Relaxed crystal structures

SrSiP2 (C2/c), relaxed in r2SCAN:
{"group": "C2/c", "cell": {"a": 10.334, "b": 10.321, "c": 14.067, "beta": 100.64}, "sites": [["Sr", "8f", 0.027, 0.1792, 0.391], ["Sr", "8f", 0.2078, 0.4475, 0.115], ["Si", "8f", 0.1026, 0.1885, 0.6613], ["Si", "8f", 0.1451, 0.4365, 0.838], ["P", "4e", 0, 0.4273, 0.25], ["P", "4e", 0, 0.9421, 0.25], ["P", "8f", 0.0382, 0.3209, 0.9361], ["P", "8f", 0.1993, 0.0564, 0.5664], ["P", "8f", 0.2425, 0.1908, 0.2477]]}

GaBP2 (I-42d), relaxed in r2SCAN:
{"group": "I-42d", "cell": {"a": 5.04, "c": 9.738}, "sites": [["B", "4a", 0, 0, 0], ["Ga", "4b", 0, 0, 0.5], ["P", "8d", 0.1946, 0.25, 0.125]]}
